Relaxed structures from a DFT study of CH2C adsorbed on Ni-terminated δ-Ni2Si(100) (axes b < a < c)

They can include metastable forms and reference structures, such as a clean host or a free molecule. Learned potentials proposed many of the starting structures, and made any amorphous part.

A slab (C2H2Ni48Si24), relaxed in rev-vdW-DF2 with the first 32 atoms held:
76
Lattice="10.2355 0 0 -0.551 10.2207 0 0 0 22.5" pbc="T T F"
Ni 0.311 1.679 6
Ni 7.85 4.234 6
Ni 5.154 6.789 6
Ni 2.457 9.344 6
Ni 4.737 0.949 6.646
Ni 2.041 3.504 6.646
Ni 9.58 6.059 6.646
Ni 6.883 8.614 6.646
Si 9.008 0.055 6.872
Si 6.311 2.61 6.872
Si 3.615 5.165 6.872
Si 0.918 7.72 6.872
Si 2.542 1.332 7.232
Si -0.155 3.887 7.232
Si 7.384 6.443 7.232
Si 4.687 8.998 7.232
Ni 8.507 2.226 7.459
Ni 5.81 4.782 7.459
Ni 3.114 7.337 7.459
Ni 0.417 9.892 7.459
Ni 6.777 0.401 8.104
Ni 4.081 2.956 8.104
Ni 1.384 5.511 8.104
Ni 8.923 8.067 8.104
Ni 0.762 2.154 8.508
Ni 8.3 4.709 8.508
Ni 5.604 7.264 8.508
Ni 2.907 9.819 8.508
Ni 9.268 0.329 9.154
Ni 6.571 2.884 9.154
Ni 3.874 5.439 9.154
Ni 1.178 7.994 9.154
Si 5 1.222 9.344
Si 7.142 8.887 9.341
Si 2.3 3.78 9.376
Si 9.838 6.336 9.354
Si 8.736 2.462 9.781
Si 6.048 5.022 9.773
Si 3.346 7.587 9.769
Si 0.64 10.132 9.779
Ni 2.777 1.589 9.923
Ni 0.085 4.136 9.923
Ni 7.619 6.689 9.942
Ni 4.921 9.248 9.941
Ni 7.201 0.849 10.541
Ni 1.825 5.955 10.545
Ni 9.342 8.514 10.541
Ni 4.492 3.413 10.562
Ni 0.334 1.701 11.049
Ni 7.91 4.263 11.027
Ni 2.481 9.395 11.028
Ni 5.186 6.823 11.066
Ni 4.72 0.93 11.579
Ni 1.979 3.444 11.633
Ni 9.559 6.039 11.591
Ni 6.864 8.6 11.57
Si 3.639 5.181 12.074
Si 2.537 1.241 12.216
Ni 8.47 2.193 12.239
Si 10.012 3.875 12.232
Ni 5.841 4.729 12.197
Ni 3.056 7.355 12.202
Ni 0.38 9.85 12.236
Si 6.237 2.506 12.256
Si 7.364 6.441 12.272
Si 0.817 7.638 12.266
Si 4.679 8.978 12.267
Si 8.385 10.206 12.28
Ni 6.743 0.348 12.917
Ni 1.344 5.419 12.937
Ni 8.865 8.039 12.919
Ni 4.002 2.862 12.974
C 2.741 4.261 13.492
C 3.01 3.528 14.661
H 2.253 2.845 15.058
H 3.728 3.909 15.395

A slab (C2H2Ni48Si24), relaxed in rev-vdW-DF2 with the first 32 atoms held:
76
Lattice="10.2355 0 0 -0.551 10.2207 0 0 0 22.5" pbc="T T F"
Ni 0.311 1.679 6
Ni 7.85 4.234 6
Ni 5.154 6.789 6
Ni 2.457 9.344 6
Ni 4.737 0.949 6.646
Ni 2.041 3.504 6.646
Ni 9.58 6.059 6.646
Ni 6.883 8.614 6.646
Si 9.008 0.055 6.872
Si 6.311 2.61 6.872
Si 3.615 5.165 6.872
Si 0.918 7.72 6.872
Si 2.542 1.332 7.232
Si -0.155 3.887 7.232
Si 7.384 6.443 7.232
Si 4.687 8.998 7.232
Ni 8.507 2.226 7.459
Ni 5.81 4.782 7.459
Ni 3.114 7.337 7.459
Ni 0.417 9.892 7.459
Ni 6.777 0.401 8.104
Ni 4.081 2.956 8.104
Ni 1.384 5.511 8.104
Ni 8.923 8.067 8.104
Ni 0.762 2.154 8.508
Ni 8.3 4.709 8.508
Ni 5.604 7.264 8.508
Ni 2.907 9.819 8.508
Ni 9.268 0.329 9.154
Ni 6.571 2.884 9.154
Ni 3.874 5.439 9.154
Ni 1.178 7.994 9.154
Si 9.835 6.334 9.318
Si 7.133 8.89 9.348
Si 5.002 1.216 9.352
Si 2.31 3.779 9.371
Si 8.751 2.462 9.78
Si 6.034 5.025 9.788
Si 3.343 7.582 9.768
Si 0.639 10.154 9.784
Ni 2.781 1.581 9.928
Ni 0.103 4.151 9.923
Ni 7.609 6.688 9.929
Ni 4.916 9.235 9.947
Ni 7.208 0.837 10.539
Ni 4.512 3.367 10.53
Ni 9.311 8.538 10.525
Ni 1.848 5.974 10.594
Ni 0.405 1.8 11.047
Ni 7.923 4.253 11.012
Ni 2.468 9.349 11.044
Ni 5.09 6.783 11.089
Ni 9.538 6.032 11.535
Ni 4.695 0.894 11.575
Ni 2.057 3.585 11.621
Ni 6.822 8.551 11.577
Si 0.794 7.719 12.074
Ni 8.518 2.179 12.206
Si 6.277 2.483 12.234
Ni 5.84 4.692 12.171
Ni 0.356 9.93 12.206
Si 2.523 1.352 12.257
Si -0.179 3.908 12.264
Si 7.347 6.406 12.265
Si 4.647 8.965 12.289
Si 8.347 10.171 12.274
Si 3.641 5.102 12.405
Ni 3.014 7.373 12.417
Ni 6.727 0.336 12.903
Ni 4.1 2.883 12.894
Ni 8.875 8.009 12.88
Ni 1.182 5.621 13.038
C 2.914 6.044 13.818
C 2.131 5.927 14.947
H 1.7 6.813 15.427
H 2.158 5.024 15.565
